Relaxed surfaces of TaCoNi2 (Cmcm)

Miller indices refer to the conventional cell with roughly a = 5.1 Å, b = 8.9 Å, c = 4.2 Å. A slab's termination, or an adsorbate's site, needn't be the most stable one. Unless it was free, the lattice is the bulk crystal's, which may come from another functional.

A (001) slab (12 Co, 24 Ni and 12 Ta atoms), relaxed in r2SCAN:
48
Lattice="5.0855 0 0 0 8.9953 0 0 0 25.3398" pbc="T T F"
Co 2.543 2.968 7.449
Co 0 7.466 7.449
Ni 1.278 0.712 7.475
Ni 3.808 0.712 7.475
Ni 1.265 5.21 7.475
Ni 3.82 5.21 7.475
Ta 0 2.937 7.57
Ta 2.543 7.434 7.57
Co 0 1.443 9.541
Ta 2.543 1.528 9.497
Ni 1.312 3.781 9.549
Ni 3.773 3.781 9.549
Co 2.543 5.941 9.541
Ta 0 6.025 9.497
Ni 1.231 8.278 9.549
Ni 3.855 8.278 9.549
Ni 1.234 0.706 11.626
Ni 3.851 0.706 11.626
Ta 0 2.949 11.632
Co 2.543 3.057 11.625
Ni 1.308 5.203 11.626
Ni 3.777 5.203 11.626
Ta 2.543 7.447 11.632
Co 0 7.554 11.625
Co 0 1.441 13.715
Ta 2.543 1.549 13.708
Ni 1.308 3.792 13.713
Ni 3.777 3.792 13.713
Co 2.543 5.939 13.715
Ta 0 6.046 13.708
Ni 1.234 8.29 13.713
Ni 3.851 8.29 13.713
Ni 1.231 0.717 15.79
Ni 3.855 0.717 15.79
Ta 0 2.97 15.843
Co 2.543 3.055 15.798
Ni 1.312 5.214 15.79
Ni 3.773 5.214 15.79
Ta 2.543 7.468 15.843
Co 0 7.552 15.798
Ta 2.543 1.561 17.77
Ta 0 6.058 17.77
Co 0 1.529 17.891
Ni 1.265 3.785 17.865
Ni 3.82 3.785 17.865
Co 2.543 6.027 17.891
Ni 1.278 8.283 17.865
Ni 3.808 8.283 17.865

A (010) slab (8 Co, 16 Ni and 8 Ta atoms, net moment 0.4 μB), relaxed in r2SCAN:
32
Lattice="4.1759 0 0 0 5.0855 0 0 0 31.4747" pbc="T T F"
Ni 3.132 1.247 7.504
Ni 3.132 3.838 7.504
Co 1.044 0 8.101
Ta 1.044 2.543 8.306
Ta 3.132 0 9.637
Co 3.132 2.543 9.832
Ni 1.044 1.308 10.533
Ni 1.044 3.777 10.533
Ni 3.132 1.307 11.95
Ni 3.132 3.779 11.95
Co 1.044 2.543 12.683
Ta 1.044 0 12.784
Ta 3.132 2.543 14.192
Co 3.132 0 14.298
Ni 1.044 1.232 15.031
Ni 1.044 3.854 15.031
Ni 3.132 1.232 16.443
Ni 3.132 3.854 16.443
Co 1.044 0 17.177
Ta 1.044 2.543 17.283
Ta 3.132 0 18.69
Co 3.132 2.543 18.792
Ni 1.044 1.307 19.525
Ni 1.044 3.779 19.525
Ni 3.132 1.308 20.942
Ni 3.132 3.777 20.942
Co 1.044 2.543 21.643
Ta 1.044 0 21.837
Ta 3.132 2.543 23.168
Co 3.132 0 23.374
Ni 1.044 1.247 23.97
Ni 1.044 3.838 23.97

A (110) slab (12 Co, 24 Ni and 12 Ta atoms), relaxed in r2SCAN:
48
Lattice="4.1759 0 0 0 10.3333 0 0 0 26.7616" pbc="T T F"
Co 1.044 1.179 7.448
Co 1.044 6.346 7.448
Ni 1.044 3.69 7.462
Ni 1.044 8.856 7.462
Ni 3.132 2.367 8.079
Ni 3.132 7.534 8.079
Ta 3.132 4.965 8.249
Ta 3.132 10.132 8.249
Ta 1.044 2.417 9.597
Ta 1.044 7.583 9.597
Ni 1.044 5.005 9.787
Ni 1.044 10.172 9.787
Co 3.132 1.08 10.44
Co 3.132 6.247 10.44
Ni 3.132 3.752 10.453
Ni 3.132 8.918 10.453
Ni 1.044 1.066 11.879
Co 1.044 3.732 11.877
Ni 1.044 6.233 11.879
Co 1.044 8.899 11.877
Ta 3.132 2.416 12.645
Ni 3.132 4.988 12.579
Ta 3.132 7.583 12.645
Ni 3.132 10.154 12.579
Ta 1.044 4.931 14.116
Ta 1.044 10.098 14.116
Ni 1.044 2.36 14.183
Ni 1.044 7.526 14.183
Ni 3.132 1.115 14.883
Co 3.132 3.615 14.885
Ni 3.132 6.281 14.883
Co 3.132 8.782 14.885
Co 1.044 1.1 16.322
Ni 1.044 3.596 16.309
Co 1.044 6.267 16.322
Ni 1.044 8.762 16.309
Ni 3.132 2.343 16.975
Ni 3.132 7.509 16.975
Ta 3.132 4.931 17.164
Ta 3.132 10.097 17.164
Ta 1.044 2.382 18.513
Ta 1.044 7.549 18.513
Ni 1.044 4.981 18.683
Ni 1.044 10.147 18.683
Co 3.132 1.002 19.313
Ni 3.132 3.658 19.299
Co 3.132 6.169 19.313
Ni 3.132 8.824 19.299

A (041) slab (24 Co, 48 Ni and 24 Ta atoms), relaxed in r2SCAN:
96
Lattice="5.0855 0 0 0 18.9717 0 0 0 25.2305" pbc="T T F"
Co 2.543 5.581 7.489
Co 0 15.067 7.489
Ni 1.308 0.804 7.574
Ni 3.778 0.804 7.574
Ta 0 5.653 7.621
Ni 1.235 10.29 7.574
Ni 3.85 10.29 7.574
Ta 2.543 15.139 7.621
Ni 1.297 3.383 7.782
Ni 3.789 3.383 7.782
Ta 2.543 8.075 7.825
Ni 1.246 12.868 7.782
Ni 3.84 12.868 7.782
Ta 0 17.561 7.825
Co 0 8.16 7.976
Co 2.543 17.646 7.976
Co 2.543 1.855 9.413
Ta 0 1.953 9.443
Co 0 11.341 9.413
Ta 2.543 11.439 9.443
Ni 1.244 6.695 9.543
Ni 3.842 6.695 9.543
Ni 1.299 16.181 9.543
Ni 3.787 16.181 9.543
Ta 2.543 4.408 9.693
Ta 0 13.894 9.693
Ni 1.244 9.187 9.8
Ni 3.841 9.187 9.8
Ni 1.298 18.673 9.8
Ni 3.787 18.673 9.8
Co 0 4.544 9.859
Co 2.543 14.03 9.859
Co 0 7.71 11.411
Co 2.543 17.196 11.411
Ni 1.228 3.007 11.479
Ni 3.857 3.007 11.479
Ta 2.543 7.762 11.53
Ni 1.315 12.493 11.479
Ni 3.771 12.493 11.479
Ta 0 17.248 11.53
Co 0 0.835 11.84
Ta 2.543 0.793 11.775
Ni 1.236 5.51 11.751
Ni 3.849 5.51 11.751
Ta 0 10.279 11.775
Co 2.543 10.32 11.84
Ni 1.307 14.996 11.751
Ni 3.779 14.996 11.751
Co 0 4.019 13.391
Co 2.543 13.505 13.391
Ta 2.543 4.06 13.456
Ni 1.307 8.829 13.48
Ni 3.779 8.829 13.48
Ta 0 13.546 13.456
Ni 1.236 18.315 13.48
Ni 3.849 18.315 13.48
Ta 0 6.577 13.701
Ta 2.543 16.063 13.701
Ni 1.228 1.846 13.751
Ni 3.857 1.846 13.751
Co 2.543 6.629 13.819
Ni 1.315 11.332 13.751
Ni 3.771 11.332 13.751
Co 0 16.115 13.819
Co 0 0.309 15.371
Ni 1.298 5.152 15.43
Ni 3.787 5.152 15.43
Co 2.543 9.795 15.371
Ni 1.244 14.638 15.43
Ni 3.841 14.638 15.43
Ta 2.543 0.445 15.537
Ta 0 9.931 15.537
Ni 1.299 7.644 15.687
Ni 3.787 7.644 15.687
Ni 1.244 17.13 15.687
Ni 3.842 17.13 15.687
Ta 0 2.9 15.788
Co 2.543 2.998 15.817
Ta 2.543 12.386 15.788
Co 0 12.484 15.817
Co 2.543 6.179 17.255
Co 0 15.665 17.255
Ni 1.297 1.471 17.448
Ni 3.789 1.471 17.448
Ta 0 6.264 17.406
Ni 1.246 10.957 17.448
Ni 3.84 10.957 17.448
Ta 2.543 15.75 17.406
Ta 2.543 8.686 17.609
Ta 0 18.172 17.609
Ni 1.308 4.049 17.657
Ni 3.778 4.049 17.657
Co 0 8.758 17.742
Ni 1.235 13.535 17.657
Ni 3.85 13.535 17.657
Co 2.543 18.244 17.742

A (001) slab (8 Co, 16 Ni and 8 Ta atoms), relaxed in RPBE:
32
Lattice="5.1406 0 0 0 9.1851 0 0 0 21.235" pbc="T T F"
Ni 1.303 0.727 7.455
Ni 3.837 0.727 7.455
Co 2.57 2.988 7.485
Ni 1.267 5.32 7.455
Ni 3.874 5.32 7.455
Co 0 7.581 7.485
Ta 0 2.986 7.588
Ta 2.57 7.578 7.588
Co 0 1.488 9.548
Ta 2.57 1.582 9.523
Co 2.57 6.081 9.548
Ta 0 6.175 9.523
Ni 1.324 3.877 9.564
Ni 3.816 3.877 9.564
Ni 1.246 8.47 9.564
Ni 3.895 8.47 9.564
Ni 1.246 0.715 11.671
Ni 3.895 0.715 11.671
Ta 0 3.011 11.712
Co 2.57 3.105 11.687
Ni 1.324 5.308 11.671
Ni 3.816 5.308 11.671
Ta 2.57 7.603 11.712
Co 0 7.697 11.687
Ta 2.57 1.607 13.647
Ta 0 6.2 13.647
Co 0 1.604 13.75
Co 2.57 6.197 13.75
Ni 1.267 3.865 13.78
Ni 3.874 3.865 13.78
Ni 1.303 8.458 13.78
Ni 3.837 8.458 13.78

A (001) slab with H added as an adsorbate (8 Co, 1 H, 16 Ni and 8 Ta atoms), relaxed in RPBE with the first 16 atoms held:
33
Lattice="5.1406 0 0 0 9.1851 0 0 0 21.235" pbc="T T F"
Ni 1.303 0.727 6.205
Ni 3.837 0.727 6.205
Co 2.57 2.988 6.235
Ni 1.267 5.32 6.205
Ni 3.874 5.32 6.205
Co 0 7.581 6.235
Ta 0 2.986 6.338
Ta 2.57 7.578 6.338
Co 0 1.488 8.298
Ta 2.57 1.582 8.273
Ni 1.324 3.877 8.314
Ni 3.816 3.877 8.314
Co 2.57 6.081 8.298
Ta 0 6.175 8.273
Ni 1.246 8.47 8.314
Ni 3.895 8.47 8.314
Ni 1.244 0.717 10.419
Ni 3.89 0.704 10.439
Co 2.57 3.105 10.436
Ni 1.332 5.31 10.423
Ni 3.823 5.311 10.422
Ta 2.567 7.6 10.444
Co 5.135 7.693 10.443
Ta 5.139 3.009 10.462
Ta 2.559 1.637 12.388
Ta 0 6.193 12.393
Co 5.135 1.615 12.504
Ni 1.258 3.885 12.528
Ni 3.871 3.869 12.53
Co 2.556 6.192 12.504
Ni 1.283 8.483 12.505
Ni 3.824 8.477 12.555
H 3.549 7.079 13.536

A (001) slab with H added as an adsorbate (8 Co, 1 H, 16 Ni and 8 Ta atoms), relaxed in RPBE with the first 16 atoms held:
33
Lattice="5.1406 0 0 0 9.1851 0 0 0 21.235" pbc="T T F"
Ni 1.303 0.727 6.205
Ni 3.837 0.727 6.205
Co 2.57 2.988 6.235
Ni 1.267 5.32 6.205
Ni 3.874 5.32 6.205
Co 0 7.581 6.235
Ta 0 2.986 6.338
Ta 2.57 7.578 6.338
Co 0 1.488 8.298
Ta 2.57 1.582 8.273
Ni 1.324 3.877 8.314
Ni 3.816 3.877 8.314
Co 2.57 6.081 8.298
Ta 0 6.175 8.273
Ni 1.246 8.47 8.314
Ni 3.895 8.47 8.314
Ni 1.247 0.718 10.421
Ni 3.893 0.718 10.421
Ta 0 3.008 10.432
Co 2.57 3.105 10.447
Ni 1.322 5.304 10.43
Ni 3.819 5.304 10.43
Co 0 7.698 10.437
Ta 2.57 7.601 10.466
Ta 2.57 1.587 12.376
Ta 0 6.237 12.387
Co 0 1.632 12.508
Ni 1.266 3.872 12.549
Ni 3.875 3.872 12.549
Co 2.57 6.205 12.505
Ni 1.305 8.472 12.534
Ni 3.836 8.472 12.534
H 0 3.058 13.457

A (001) slab with H added as an adsorbate (8 Co, 1 H, 16 Ni and 8 Ta atoms), relaxed in RPBE with the first 16 atoms held:
33
Lattice="5.1406 0 0 0 9.1851 0 0 0 21.235" pbc="T T F"
Ni 1.303 0.727 6.205
Ni 3.837 0.727 6.205
Co 2.57 2.988 6.235
Ni 1.267 5.32 6.205
Ni 3.874 5.32 6.205
Co 0 7.581 6.235
Ta 0 2.986 6.338
Ta 2.57 7.578 6.338
Co 0 1.488 8.298
Ta 2.57 1.582 8.273
Ni 1.324 3.877 8.314
Ni 3.816 3.877 8.314
Co 2.57 6.081 8.298
Ta 0 6.175 8.273
Ni 1.246 8.47 8.314
Ni 3.895 8.47 8.314
Ni 1.252 0.717 10.424
Ni 3.889 0.717 10.424
Co 2.57 3.108 10.432
Ni 1.321 5.31 10.419
Ni 3.82 5.309 10.419
Ta 2.57 7.598 10.441
Ta 0 3.009 10.455
Co 0 7.719 10.477
Ta 2.57 1.627 12.402
Ta 0 6.173 12.39
Co 0 1.616 12.495
Ni 1.265 3.86 12.529
Ni 3.875 3.86 12.529
Co 2.57 6.174 12.48
Ni 1.293 8.457 12.551
Ni 3.847 8.457 12.551
H 2.569 8.958 13.535

A (001) slab with N added as an adsorbate (8 Co, 1 N, 16 Ni and 8 Ta atoms), relaxed in RPBE with the first 16 atoms held:
33
Lattice="5.1406 0 0 0 9.1851 0 0 0 21.235" pbc="T T F"
Ni 1.303 0.727 6.205
Ni 3.837 0.727 6.205
Co 2.57 2.988 6.235
Ni 1.267 5.32 6.205
Ni 3.874 5.32 6.205
Co 0 7.581 6.235
Ta 0 2.986 6.338
Ta 2.57 7.578 6.338
Co 0 1.488 8.298
Ta 2.57 1.582 8.273
Ni 1.324 3.877 8.314
Ni 3.816 3.877 8.314
Co 2.57 6.081 8.298
Ta 0 6.175 8.273
Ni 1.246 8.47 8.314
Ni 3.895 8.47 8.314
Ni 1.248 0.715 10.405
Ni 3.896 0.682 10.447
Co 2.581 3.104 10.433
Ni 1.356 5.298 10.406
Ni 3.841 5.325 10.441
Ta 2.549 7.599 10.43
Co 5.13 7.674 10.434
Ta 0.006 3.013 10.452
Ta 2.56 1.632 12.394
Co 5.139 1.599 12.484
Ni 3.888 3.841 12.52
Ni 1.283 3.865 12.526
Ta 0.046 6.174 12.499
Ni 1.256 8.519 12.477
Co 2.537 6.152 12.579
Ni 3.813 8.518 12.615
N 3.743 6.957 13.614

A (001) slab with N added as an adsorbate (8 Co, 1 N, 16 Ni and 8 Ta atoms), relaxed in RPBE with the first 16 atoms held:
33
Lattice="5.1406 0 0 0 9.1851 0 0 0 21.235" pbc="T T F"
Ni 1.303 0.727 6.205
Ni 3.837 0.727 6.205
Co 2.57 2.988 6.235
Ni 1.267 5.32 6.205
Ni 3.874 5.32 6.205
Co 0 7.581 6.235
Ta 0 2.986 6.338
Ta 2.57 7.578 6.338
Co 0 1.488 8.298
Ta 2.57 1.582 8.273
Ni 1.324 3.877 8.314
Ni 3.816 3.877 8.314
Co 2.57 6.081 8.298
Ta 0 6.175 8.273
Ni 1.246 8.47 8.314
Ni 3.895 8.47 8.314
Ni 1.269 0.728 10.426
Ni 3.901 0.73 10.449
Ta 0.008 3.008 10.446
Co 2.561 3.107 10.43
Ni 1.307 5.301 10.407
Ni 3.805 5.3 10.409
Ta 2.561 7.598 10.43
Co 0.009 7.702 10.455
Ta 5.089 6.161 12.396
Ta 2.589 1.628 12.491
Ni 3.862 3.849 12.503
Ni 1.26 3.907 12.498
Co 2.524 6.182 12.46
Ni 3.786 8.384 12.49
Co 5.047 1.536 12.615
Ni 1.21 8.402 12.639
N 1.172 0.779 13.591
